Relaxed surfaces of W5Ir5RuOs (P2/m)

Miller indices refer to the conventional cell with roughly a = 4.8 Å, b = 2.8 Å, c = 26.6 Å, beta = 90.1°. A slab's termination, or an adsorbate's site, needn't be the most stable one. Unless it was free, the lattice is the bulk crystal's, which may come from another functional.

A (001) slab (10 Ir, 2 Os, 2 Ru and 10 W atoms), relaxed in RPBE:
24
Lattice="2.7872 0 0 0 4.858 0 0 0 39.444" pbc="T T F"
Os 1.394 1.604 7.481
Ru 0 4.107 7.454
W 0 0.803 9.541
Ir 1.394 3.29 9.572
Ir 1.394 1.578 11.804
W 0 4.018 11.881
W 0 0.846 14.064
Ir 1.394 3.286 14.091
Ir 1.394 1.568 16.333
W 0 4.022 16.356
W 0 0.842 18.584
Ir 1.394 3.289 18.597
Ir 1.394 1.569 20.847
W 0 4.016 20.86
W 0 0.836 23.088
Ir 1.394 3.29 23.111
Ir 1.394 1.572 25.353
W 0 4.012 25.38
W 0 0.84 27.563
Ir 1.394 3.28 27.64
Ir 1.394 1.568 29.872
W 0 4.055 29.903
Ru 0 0.751 31.99
Os 1.394 3.254 31.963

A (001) slab with N added as an adsorbate (40 Ir, 1 N, 8 Os, 8 Ru and 40 W atoms), relaxed in RPBE with the first 48 atoms held:
97
Lattice="5.5745 4.858 0 -5.5745 4.858 0 0 0 39.444" pbc="T T F"
Os -1.394 1.604 6.231
Os 1.394 1.604 6.231
Ru -2.787 4.107 6.204
Ru 0 4.107 6.204
Ru 2.787 4.107 6.204
Os -1.394 6.462 6.231
Os 1.394 6.462 6.231
Ru 0 8.965 6.204
W 0 0.803 8.291
Ir -1.394 3.29 8.322
Ir 1.394 3.29 8.322
W -2.787 5.661 8.291
W 0 5.661 8.291
W 2.787 5.661 8.291
Ir -1.394 8.148 8.322
Ir 1.394 8.148 8.322
Ir -1.394 1.578 10.554
Ir 1.394 1.578 10.554
W -2.787 4.018 10.631
W 0 4.018 10.631
W 2.787 4.018 10.631
Ir -1.394 6.436 10.554
Ir 1.394 6.436 10.554
W 0 8.876 10.631
W 0 0.846 12.814
Ir -1.394 3.286 12.841
Ir 1.394 3.286 12.841
W -2.787 5.704 12.814
W 0 5.704 12.814
W 2.787 5.704 12.814
Ir -1.394 8.144 12.841
Ir 1.394 8.144 12.841
Ir -1.394 1.568 15.083
Ir 1.394 1.568 15.083
W -2.787 4.022 15.106
W 0 4.022 15.106
W 2.787 4.022 15.106
Ir -1.394 6.426 15.083
Ir 1.394 6.426 15.083
W 0 8.88 15.106
W 0 0.842 17.334
Ir -1.394 3.289 17.347
Ir 1.394 3.289 17.347
W -2.787 5.7 17.334
W 0 5.7 17.334
W 2.787 5.7 17.334
Ir -1.394 8.147 17.347
Ir 1.394 8.147 17.347
Ir -1.394 1.573 19.598
Ir 1.394 1.573 19.598
W -2.787 4.02 19.608
W 0 4.019 19.613
W 2.787 4.02 19.61
Ir -1.394 6.431 19.598
Ir 1.394 6.431 19.598
W 0 8.877 19.613
W 0 0.835 21.84
W -2.787 5.695 21.839
W 0 5.693 21.84
W 2.787 5.694 21.838
Ir -1.394 3.29 21.865
Ir 1.394 3.289 21.864
Ir -1.394 8.147 21.864
Ir 1.394 8.148 21.865
Ir -1.393 1.573 24.108
Ir 1.393 1.57 24.107
W -2.787 4.015 24.137
W 0 4.014 24.129
W 2.787 4.009 24.135
Ir -1.393 6.428 24.107
Ir 1.393 6.431 24.108
W 0 8.872 24.129
W 0 0.843 26.322
W -2.787 5.698 26.326
W 0 5.701 26.322
W 2.787 5.694 26.303
Ir -1.396 3.276 26.403
Ir 1.39 3.277 26.401
Ir -1.39 8.135 26.401
Ir 1.396 8.134 26.403
Ir -1.4 1.581 28.641
Ir 1.39 1.577 28.635
W 2.787 4.046 28.645
W -2.787 4.052 28.645
W -0.001 4.075 28.646
Ir -1.39 6.435 28.635
Ir 1.4 6.439 28.641
W 0.001 8.933 28.646
Ru -0.093 0.795 30.744
Os 1.36 3.249 30.723
Ru 2.787 5.526 30.744
Ru 0.093 5.653 30.744
Os -1.36 8.107 30.723
Os -1.34 3.185 30.779
Ru -2.787 5.697 30.785
Os 1.34 8.043 30.779
N -2.787 4.025 31.791

A (001) slab with N added as an adsorbate (40 Ir, 1 N, 8 Os, 8 Ru and 40 W atoms), relaxed in RPBE with the first 48 atoms held:
97
Lattice="5.5745 4.858 0 -5.5745 4.858 0 0 0 39.444" pbc="T T F"
Os -1.394 1.604 6.231
Os 1.394 1.604 6.231
Ru -2.787 4.107 6.204
Ru 0 4.107 6.204
Ru 2.787 4.107 6.204
Os -1.394 6.462 6.231
Os 1.394 6.462 6.231
Ru 0 8.965 6.204
W 0 0.803 8.291
Ir -1.394 3.29 8.322
Ir 1.394 3.29 8.322
W -2.787 5.661 8.291
W 0 5.661 8.291
W 2.787 5.661 8.291
Ir -1.394 8.148 8.322
Ir 1.394 8.148 8.322
Ir -1.394 1.578 10.554
Ir 1.394 1.578 10.554
W -2.787 4.018 10.631
W 0 4.018 10.631
W 2.787 4.018 10.631
Ir -1.394 6.436 10.554
Ir 1.394 6.436 10.554
W 0 8.876 10.631
W 0 0.846 12.814
Ir -1.394 3.286 12.841
Ir 1.394 3.286 12.841
W -2.787 5.704 12.814
W 0 5.704 12.814
W 2.787 5.704 12.814
Ir -1.394 8.144 12.841
Ir 1.394 8.144 12.841
Ir -1.394 1.568 15.083
Ir 1.394 1.568 15.083
W -2.787 4.022 15.106
W 0 4.022 15.106
W 2.787 4.022 15.106
Ir -1.394 6.426 15.083
Ir 1.394 6.426 15.083
W 0 8.88 15.106
W 0 0.842 17.334
Ir -1.394 3.289 17.347
Ir 1.394 3.289 17.347
W -2.787 5.7 17.334
W 0 5.7 17.334
W 2.787 5.7 17.334
Ir -1.394 8.147 17.347
Ir 1.394 8.147 17.347
Ir -1.394 1.571 19.601
Ir 1.394 1.572 19.599
W -2.787 4.018 19.612
W 0 4.018 19.612
W 2.787 4.019 19.611
Ir -1.394 6.43 19.6
Ir 1.393 6.429 19.599
W 0 8.877 19.611
W 0 0.837 21.845
W -2.788 5.693 21.841
W 0.001 5.693 21.841
W 2.787 5.695 21.845
Ir -1.394 3.289 21.867
Ir 1.393 3.289 21.864
Ir -1.394 8.148 21.866
Ir 1.394 8.147 21.864
Ir -1.394 1.571 24.115
Ir 1.393 1.572 24.113
W -2.789 4.012 24.138
W 0.001 4.012 24.138
W 2.789 4.01 24.131
Ir -1.394 6.424 24.108
Ir 1.394 6.43 24.113
W -0.002 8.868 24.131
W -0.002 0.833 26.322
W -2.79 5.696 26.33
W 0.003 5.696 26.33
W 2.789 5.691 26.322
Ir -1.394 3.283 26.402
Ir 1.395 3.276 26.401
Ir -1.394 8.133 26.393
Ir 1.393 8.134 26.401
Ir -1.394 1.565 28.568
Ir -1.394 6.409 28.609
Ir 1.395 1.563 28.652
W -2.797 4.037 28.659
W 0.01 4.037 28.659
W 2.792 4.051 28.672
Ir 1.392 6.421 28.652
W -0.005 8.909 28.672
Os 1.459 3.291 30.729
Ru -2.789 5.585 30.743
Ru 0.001 5.585 30.743
Os -1.394 7.992 30.722
Os 1.328 8.149 30.729
Ru 0.108 0.764 30.823
Os -1.394 3.326 30.824
Ru 2.68 5.622 30.823
N -1.394 1.582 31.721

A (001) slab with O added as an adsorbate (40 Ir, 1 O, 8 Os, 8 Ru and 40 W atoms), relaxed in RPBE with the first 48 atoms held:
97
Lattice="5.5745 4.858 0 -5.5745 4.858 0 0 0 39.444" pbc="T T F"
Os -1.394 1.604 6.231
Os 1.394 1.604 6.231
Ru -2.787 4.107 6.204
Ru 0 4.107 6.204
Ru 2.787 4.107 6.204
Os -1.394 6.462 6.231
Os 1.394 6.462 6.231
Ru 0 8.965 6.204
W 0 0.803 8.291
Ir -1.394 3.29 8.322
Ir 1.394 3.29 8.322
W -2.787 5.661 8.291
W 0 5.661 8.291
W 2.787 5.661 8.291
Ir -1.394 8.148 8.322
Ir 1.394 8.148 8.322
Ir -1.394 1.578 10.554
Ir 1.394 1.578 10.554
W -2.787 4.018 10.631
W 0 4.018 10.631
W 2.787 4.018 10.631
Ir -1.394 6.436 10.554
Ir 1.394 6.436 10.554
W 0 8.876 10.631
W 0 0.846 12.814
Ir -1.394 3.286 12.841
Ir 1.394 3.286 12.841
W -2.787 5.704 12.814
W 0 5.704 12.814
W 2.787 5.704 12.814
Ir -1.394 8.144 12.841
Ir 1.394 8.144 12.841
Ir -1.394 1.568 15.083
Ir 1.394 1.568 15.083
W -2.787 4.022 15.106
W 0 4.022 15.106
W 2.787 4.022 15.106
Ir -1.394 6.426 15.083
Ir 1.394 6.426 15.083
W 0 8.88 15.106
W 0 0.842 17.334
Ir -1.394 3.289 17.347
Ir 1.394 3.289 17.347
W -2.787 5.7 17.334
W 0 5.7 17.334
W 2.787 5.7 17.334
Ir -1.394 8.147 17.347
Ir 1.394 8.147 17.347
Ir -1.393 1.572 19.597
Ir 1.393 1.572 19.597
W -2.787 4.017 19.613
W 0 4.018 19.611
W 2.787 4.017 19.613
Ir -1.393 6.43 19.598
Ir 1.393 6.43 19.598
W 0 8.877 19.609
W 0 0.833 21.834
W -2.787 5.69 21.837
W 0 5.69 21.836
W 2.787 5.69 21.837
Ir -1.394 3.286 21.864
Ir 1.394 3.286 21.864
Ir -1.393 8.145 21.864
Ir 1.393 8.145 21.864
Ir -1.394 1.566 24.105
Ir 1.394 1.566 24.105
W -2.788 4.01 24.128
W 0 4.005 24.133
W 2.788 4.01 24.128
Ir -1.393 6.426 24.105
Ir 1.393 6.426 24.105
W 0 8.867 24.137
W 0 0.831 26.317
W -2.788 5.694 26.314
W 0 5.689 26.304
W 2.788 5.694 26.314
Ir -1.398 3.27 26.399
Ir 1.398 3.27 26.399
Ir -1.39 8.127 26.401
Ir 1.39 8.127 26.401
Ir -1.392 1.568 28.633
Ir 1.392 1.568 28.633
W 0 4.037 28.641
W -2.797 4.065 28.645
W 2.797 4.065 28.645
Ir -1.387 6.432 28.638
Ir 1.387 6.432 28.638
W 0 8.905 28.646
Os -1.448 3.228 30.712
Os 1.448 3.228 30.712
Ru 0 5.514 30.738
Ru -2.711 5.655 30.734
Ru 2.711 5.655 30.734
Ru 0 0.832 30.772
Os -1.459 8.029 30.782
Os 1.459 8.029 30.782
O 0 8.846 31.918

A (001) slab with O added as an adsorbate (40 Ir, 1 O, 8 Os, 8 Ru and 40 W atoms), relaxed in RPBE with the first 48 atoms held:
97
Lattice="5.5745 4.858 0 -5.5745 4.858 0 0 0 39.444" pbc="T T F"
Os -1.394 1.604 6.231
Os 1.394 1.604 6.231
Ru -2.787 4.107 6.204
Ru 0 4.107 6.204
Ru 2.787 4.107 6.204
Os -1.394 6.462 6.231
Os 1.394 6.462 6.231
Ru 0 8.965 6.204
W 0 0.803 8.291
Ir -1.394 3.29 8.322
Ir 1.394 3.29 8.322
W -2.787 5.661 8.291
W 0 5.661 8.291
W 2.787 5.661 8.291
Ir -1.394 8.148 8.322
Ir 1.394 8.148 8.322
Ir -1.394 1.578 10.554
Ir 1.394 1.578 10.554
W -2.787 4.018 10.631
W 0 4.018 10.631
W 2.787 4.018 10.631
Ir -1.394 6.436 10.554
Ir 1.394 6.436 10.554
W 0 8.876 10.631
W 0 0.846 12.814
Ir -1.394 3.286 12.841
Ir 1.394 3.286 12.841
W -2.787 5.704 12.814
W 0 5.704 12.814
W 2.787 5.704 12.814
Ir -1.394 8.144 12.841
Ir 1.394 8.144 12.841
Ir -1.394 1.568 15.083
Ir 1.394 1.568 15.083
W -2.787 4.022 15.106
W 0 4.022 15.106
W 2.787 4.022 15.106
Ir -1.394 6.426 15.083
Ir 1.394 6.426 15.083
W 0 8.88 15.106
W 0 0.842 17.334
Ir -1.394 3.289 17.347
Ir 1.394 3.289 17.347
W -2.787 5.7 17.334
W 0 5.7 17.334
W 2.787 5.7 17.334
Ir -1.394 8.147 17.347
Ir 1.394 8.147 17.347
Ir -1.394 1.572 19.599
Ir 1.394 1.573 19.597
W -2.787 4.02 19.61
W 0 4.02 19.61
W 2.787 4.02 19.609
Ir -1.394 6.431 19.599
Ir 1.393 6.431 19.597
W 0 8.878 19.609
W 0.001 0.838 21.841
W -2.788 5.694 21.837
W 0 5.694 21.837
W 2.787 5.696 21.841
Ir -1.394 3.291 21.864
Ir 1.393 3.291 21.861
Ir -1.394 8.15 21.863
Ir 1.394 8.149 21.861
Ir -1.394 1.573 24.107
Ir 1.394 1.575 24.108
W -2.789 4.015 24.134
W 0.002 4.015 24.134
W 2.789 4.013 24.127
Ir -1.394 6.427 24.103
Ir 1.393 6.433 24.108
W -0.002 8.871 24.127
W -0.002 0.837 26.314
W -2.79 5.698 26.324
W 0.003 5.698 26.324
W 2.789 5.695 26.314
Ir -1.394 3.287 26.393
Ir 1.394 3.28 26.392
Ir -1.394 8.138 26.389
Ir 1.393 8.138 26.392
Ir -1.394 1.567 28.561
Ir 1.393 1.56 28.646
Ir -1.394 6.411 28.601
Ir 1.395 6.418 28.646
W -2.791 4.036 28.653
W 0.004 4.036 28.653
W 2.789 4.055 28.668
W -0.001 8.913 28.668
Os 1.448 3.296 30.718
Ru -2.809 5.582 30.739
Ru 0.021 5.582 30.739
Os -1.394 8.017 30.711
Os 1.339 8.154 30.718
Ru 0.117 0.758 30.807
Os -1.394 3.342 30.808
Ru 2.67 5.616 30.807
O -1.394 1.607 31.852
